Relaxed structures from a DFT study of MoO2Cl2 adsorbed on amorphous HfO2 with 6.7 F per nm²

They can include metastable forms and reference structures, such as a clean host or a free molecule. Learned potentials proposed many of the starting structures, and made any amorphous part.

A slab (Cl2F8H6Hf28MoO57), relaxed in r2SCAN+rVV10 with the first 49 atoms held:
102
Lattice="11.0452 0 0 -0.3012 10.8186 0 0 0 34" pbc="T T F"
H 3.936 6.808 5
O 4.146 7.473 5.655
H 0.503 1.544 6.021
H 2.618 3.776 6.006
O 1.034 0.885 6.479
O 1.971 3.436 6.627
H 6.892 8.544 6.691
O 1.544 9.102 6.869
O 9.528 8.735 7.066
Hf 3.057 7.979 7.209
H 4.377 10.627 7.22
O 2.018 6.307 7.3
O 4.565 9.685 7.311
O 6.901 8.257 7.61
Hf -0.088 9.996 7.559
O 10.165 4.413 7.75
Hf 2.333 1.742 7.914
O 4.261 1.958 7.916
Hf 1.026 4.792 7.981
H 6.879 6.044 7.958
O 9.872 0.572 8.287
O 6.962 5.309 8.578
O 7.571 2.533 8.751
Hf 8.725 8.243 8.782
O 1.72 0.124 8.932
Hf 5.617 9.168 9.042
O 1.548 3.061 9.13
Hf 8.717 4.309 9.109
O 3.958 7.954 9.117
Hf 5.618 2.347 9.356
O 9.403 6.454 9.389
O 10.53 9.066 9.431
O 5.564 0.263 9.567
Hf 8.797 1.012 9.78
O 7.66 9.826 9.836
O 0.983 5.385 9.872
O 5.046 4.194 9.951
O 6.887 7.56 9.973
O 9.74 2.813 10.215
Hf 6.206 5.764 10.69
O 1.466 8.172 10.661
Hf 0.733 10.249 10.7
Hf -0.152 6.857 10.828
Hf 0.517 3.438 10.92
O 7.726 4.499 10.956
O 4.279 2.079 11.061
O 6.846 1.814 11.203
Hf 3.387 7.977 11.179
O 5.192 9.052 11.168
O 9.964 0.185 11.257
O 0.992 1.504 11.345
O 4.188 6.148 11.364
O 10.29 5.047 11.607
O 2.793 10.203 11.584
Hf 5.134 0.304 11.656
Hf 7.389 8.707 11.733
Hf 4.023 3.965 11.799
O 9.412 8.124 11.799
O 2.04 4.131 12.177
O 6.864 6.835 12.387
O 6.688 10.449 12.509
Hf 7.374 3.169 12.623
O 5.766 4.368 12.66
O 0.434 9.905 12.721
O 0.395 6.866 12.928
Hf 10.759 1.079 12.985
O -0.043 3.159 13.239
O 2.965 8.104 13.23
O 8.814 1.789 13.298
O 3.773 2.785 13.53
O 4.455 0.152 13.591
Hf 10.284 5.137 13.59
O 8.295 4.742 13.757
Hf 10.141 8.616 13.751
Hf 2.229 10.121 13.766
O 7.898 8.681 13.887
O 1.546 1.208 14.017
Hf 1.903 3.344 14.12
Hf 7.867 0.2 14.156
O 6.454 1.813 14.181
Hf 7.501 6.623 14.244
O 9.572 10.527 14.329
O 3.288 5.232 14.385
Hf 1.893 6.871 14.402
O 9.489 6.829 14.615
F 5.478 7.179 14.714
O 0.826 5.043 14.842
Hf 4.568 1.675 14.949
O 0.946 8.631 14.861
F 3.277 0.012 15.633
F 5.199 3.661 15.665
Hf 4.63 5.596 15.77
F 2.832 2.71 15.872
F 6.78 5.668 15.944
F 3.16 7.138 16.044
F 6.856 10.532 15.979
O 5.293 1.244 16.985
F 4.267 5.387 17.619
Cl 5.441 8.833 17.857
Mo 6.219 0.209 18.014
Cl 8.338 0.908 18.332
O 5.597 0.522 19.525

A slab (Cl2F8H6Hf28MoO57), relaxed in r2SCAN+rVV10 with the first 49 atoms held:
102
Lattice="11.0452 0 0 -0.3012 10.8186 0 0 0 34" pbc="T T F"
H 3.936 6.808 5
O 4.146 7.473 5.655
H 0.503 1.544 6.021
H 2.618 3.776 6.006
O 1.034 0.885 6.479
O 1.971 3.436 6.627
H 6.892 8.544 6.691
O 1.544 9.102 6.869
O 9.528 8.735 7.066
Hf 3.057 7.979 7.209
H 4.377 10.627 7.22
O 2.018 6.307 7.3
O 4.565 9.685 7.311
O 6.901 8.257 7.61
Hf -0.088 9.996 7.559
O 10.165 4.413 7.75
Hf 2.333 1.742 7.914
O 4.261 1.958 7.916
Hf 1.026 4.792 7.981
H 6.879 6.044 7.958
O 9.872 0.572 8.287
O 6.962 5.309 8.578
O 7.571 2.533 8.751
Hf 8.725 8.243 8.782
O 1.72 0.124 8.932
Hf 5.617 9.168 9.042
O 1.548 3.061 9.13
Hf 8.717 4.309 9.109
O 3.958 7.954 9.117
Hf 5.618 2.347 9.356
O 9.403 6.454 9.389
O 10.53 9.066 9.431
O 5.564 0.263 9.567
Hf 8.797 1.012 9.78
O 7.66 9.826 9.836
O 0.983 5.385 9.872
O 5.046 4.194 9.951
O 6.887 7.56 9.973
O 9.74 2.813 10.215
Hf 6.206 5.764 10.69
O 1.466 8.172 10.661
Hf 0.733 10.249 10.7
Hf -0.152 6.857 10.828
Hf 0.517 3.438 10.92
O 7.726 4.499 10.956
O 4.279 2.079 11.061
O 6.846 1.814 11.203
Hf 3.387 7.977 11.179
O 5.192 9.052 11.168
O 9.928 0.176 11.26
O 0.953 1.49 11.341
O 4.232 6.137 11.399
O 10.279 5.041 11.602
O 2.808 10.186 11.571
Hf 5.139 0.289 11.683
O 9.404 8.104 11.788
Hf 7.367 8.734 11.765
Hf 4.053 3.925 11.869
O 2.051 4.082 12.172
O 6.865 6.821 12.396
Hf 7.531 3.221 12.497
O 6.634 10.441 12.645
O 5.835 4.209 12.726
O 0.433 9.881 12.691
O 0.417 6.843 12.912
Hf 10.676 1.061 12.985
O 10.941 3.14 13.207
O 2.983 8.1 13.216
O 8.67 1.708 13.336
O 4.416 0.216 13.612
O 3.76 2.743 13.603
Hf 10.306 5.137 13.596
O 8.322 4.738 13.748
Hf 10.177 8.559 13.732
Hf 2.204 10.089 13.734
O 7.927 8.641 13.885
O 1.493 1.19 13.989
Hf 1.865 3.277 14.101
O 3.343 5.252 14.326
Hf 7.507 6.596 14.259
O 9.629 10.441 14.295
Hf 7.929 -0.001 14.386
Hf 1.936 6.835 14.39
O 9.504 6.801 14.625
O 0.859 5.013 14.817
F 5.516 7.183 14.766
O 0.968 8.602 14.825
O 6.423 1.461 15.096
Hf 4.388 1.583 15.132
F 2.833 10.752 15.631
F 5.061 3.603 15.691
Hf 4.631 5.568 15.785
F 2.672 2.678 15.91
F 6.76 5.55 15.882
O 8.78 1.316 16.04
F 3.159 7.113 16.035
F 6.902 10.054 16.081
Mo 7.327 1.604 16.952
O 7.394 3.221 17.343
Cl 4.942 1.182 17.6
F 4.193 5.341 17.606
Cl 7.833 0.584 18.909

A slab (Cl2F8H6Hf28MoO57), relaxed in r2SCAN+rVV10 with the first 49 atoms held:
102
Lattice="11.0452 0 0 -0.3012 10.8186 0 0 0 34" pbc="T T F"
H 3.936 6.808 5
O 4.146 7.473 5.655
H 0.503 1.544 6.021
H 2.618 3.776 6.006
O 1.034 0.885 6.479
O 1.971 3.436 6.627
H 6.892 8.544 6.691
O 1.544 9.102 6.869
O 9.528 8.735 7.066
Hf 3.057 7.979 7.209
H 4.377 10.627 7.22
O 2.018 6.307 7.3
O 4.565 9.685 7.311
O 6.901 8.257 7.61
Hf -0.088 9.996 7.559
O 10.165 4.413 7.75
Hf 2.333 1.742 7.914
O 4.261 1.958 7.916
Hf 1.026 4.792 7.981
H 6.879 6.044 7.958
O 9.872 0.572 8.287
O 6.962 5.309 8.578
O 7.571 2.533 8.751
Hf 8.725 8.243 8.782
O 1.72 0.124 8.932
Hf 5.617 9.168 9.042
O 1.548 3.061 9.13
Hf 8.717 4.309 9.109
O 3.958 7.954 9.117
Hf 5.618 2.347 9.356
O 9.403 6.454 9.389
O 10.53 9.066 9.431
O 5.564 0.263 9.567
Hf 8.797 1.012 9.78
O 7.66 9.826 9.836
O 0.983 5.385 9.872
O 5.046 4.194 9.951
O 6.887 7.56 9.973
O 9.74 2.813 10.215
Hf 6.206 5.764 10.69
O 1.466 8.172 10.661
Hf 0.733 10.249 10.7
Hf -0.152 6.857 10.828
Hf 0.517 3.438 10.92
O 7.726 4.499 10.956
O 4.279 2.079 11.061
O 6.846 1.814 11.203
Hf 3.387 7.977 11.179
O 5.192 9.052 11.168
O 9.969 0.162 11.192
O 0.956 1.477 11.353
O 4.195 6.134 11.366
O 10.282 5.046 11.586
O 2.786 10.17 11.583
Hf 5.191 0.294 11.703
Hf 7.444 8.779 11.69
O 9.387 8.131 11.817
Hf 4.061 3.955 11.869
O 2.074 4.111 12.154
O 6.842 7.019 12.5
Hf 7.373 3.112 12.603
O 5.853 4.545 12.712
O 0.421 9.847 12.721
O 6.687 10.338 12.723
Hf 10.656 0.98 12.956
O 0.418 6.838 12.951
O -0.073 3.113 13.153
O 3.027 8.031 13.225
O 8.764 1.765 13.293
O 4.401 0.115 13.572
O 3.762 2.745 13.568
Hf 10.262 5.11 13.553
Hf 2.226 10.068 13.735
O 8.372 4.456 13.843
Hf 10.286 8.535 13.854
O 9.191 10.21 13.882
O 1.456 1.114 13.983
O 6.293 1.983 13.961
Hf 1.832 3.243 14.08
Hf 7.256 6.087 14.205
O 9.141 6.82 14.169
Hf 7.679 0.466 14.441
Hf 1.986 6.764 14.377
O 3.254 5.058 14.453
O 0.781 4.995 14.799
O 1.079 8.565 14.846
F 5.383 6.819 14.946
Hf 4.477 1.562 15.012
O 7.095 9.293 15.364
F 6.419 4.729 15.539
F 2.922 10.791 15.642
F 2.581 2.542 15.841
F 6.012 0.527 15.9
Hf 4.493 5.266 15.976
O 9.695 8.631 16.039
F 3.045 6.883 16.147
F 4.801 3.229 16.263
O 7.614 6.833 16.313
Cl 8.996 1.035 16.435
Mo 8.057 8.497 16.576
F 4.311 5.394 17.859
Cl 7.697 9.053 18.712
